Relaxed structures: InAs0.5625P0.4375/InAs0.0625P0.9375 on InP(001)

Each layer is strained to the substrate's lattice, and an alloy is one quasirandom cell.

A superlattice of the two layers (As17In48P31), relaxed in r2SCAN:
96
Lattice="8.3226 0 0 0 8.3226 0 0 0 36.0832" pbc="T T T"
In 4.197 0 0.736
In 4.171 4.16 0.712
In 8.315 4.176 0.732
In 8.286 8.308 0.758
As 2.09 4.173 2.285
As 6.234 4.171 2.287
As 2.088 8.312 2.282
P 6.233 8.311 2.262
In 6.24 2.032 3.77
In 2.08 2.08 3.836
In 6.205 6.288 3.808
In 2.124 6.244 3.873
As 4.185 2.075 5.371
As 8.297 2.074 5.371
P 4.189 6.25 5.356
As 8.302 6.249 5.366
In 4.211 4.212 6.879
In 8.272 4.164 6.932
In 4.206 8.274 6.889
In 8.278 8.32 6.942
As 2.097 4.178 8.426
P 6.224 4.178 8.433
As 2.097 8.306 8.424
P 6.224 8.307 8.432
In 6.197 2.08 9.88
In 6.238 6.243 9.928
In 2.13 2.074 9.967
In 2.081 6.25 10.014
P 4.191 2.068 11.442
As 8.298 2.069 11.444
P 4.186 6.252 11.441
P 8.296 6.254 11.438
In 4.171 4.161 12.886
In 8.317 4.211 12.937
In 4.211 8.32 12.932
In 8.271 8.273 12.984
As 2.1 4.182 14.473
As 6.226 4.179 14.477
As 2.097 8.303 14.474
P 6.223 8.301 14.491
In 6.24 2.045 15.967
In 2.081 2.08 16.014
In 6.187 6.272 16.029
In 2.14 6.244 16.076
As 4.177 2.085 17.559
As 8.305 2.085 17.557
P 4.18 6.239 17.587
As 8.309 6.237 17.554
In 4.173 4.194 19.108
In 8.312 4.164 19.137
In 4.204 8.29 19.082
In 8.279 8.319 19.11
P 2.089 4.168 20.586
P 6.234 4.167 20.607
As 2.088 8.317 20.603
P 6.233 8.317 20.611
In 2.088 2.125 22.103
In 6.234 2.083 22.073
In 2.081 6.198 22.116
In 6.241 6.24 22.085
P 8.315 2.088 23.549
P 4.168 2.088 23.564
P 4.168 6.235 23.567
P 8.315 6.235 23.564
In 0.001 0.004 25.02
In 4.16 0.001 25.025
In 4.166 4.161 25.036
In 8.317 4.158 25.031
P 2.079 0.001 26.495
P 6.243 0.001 26.494
P 2.079 4.161 26.495
P 6.243 4.161 26.494
In 2.08 2.081 27.966
In 6.242 2.087 27.957
In 2.08 6.242 27.965
In 6.242 6.236 27.956
P 4.166 2.091 29.428
P 8.317 2.091 29.428
P 4.166 6.232 29.43
P 8.318 6.231 29.428
In 4.202 0.002 30.875
In 8.282 0 30.872
In 0.002 4.161 30.916
In 4.159 4.16 30.919
As 2.079 0.004 32.383
P 6.244 0.003 32.384
P 2.079 4.158 32.399
P 6.243 4.159 32.384
In 6.242 6.241 33.848
In 2.071 2.112 33.911
In 6.252 2.082 33.86
In 2.081 6.211 33.898
P 4.177 2.077 35.341
P 4.177 6.245 35.341
P 8.307 6.246 35.342
P 8.307 2.078 35.37
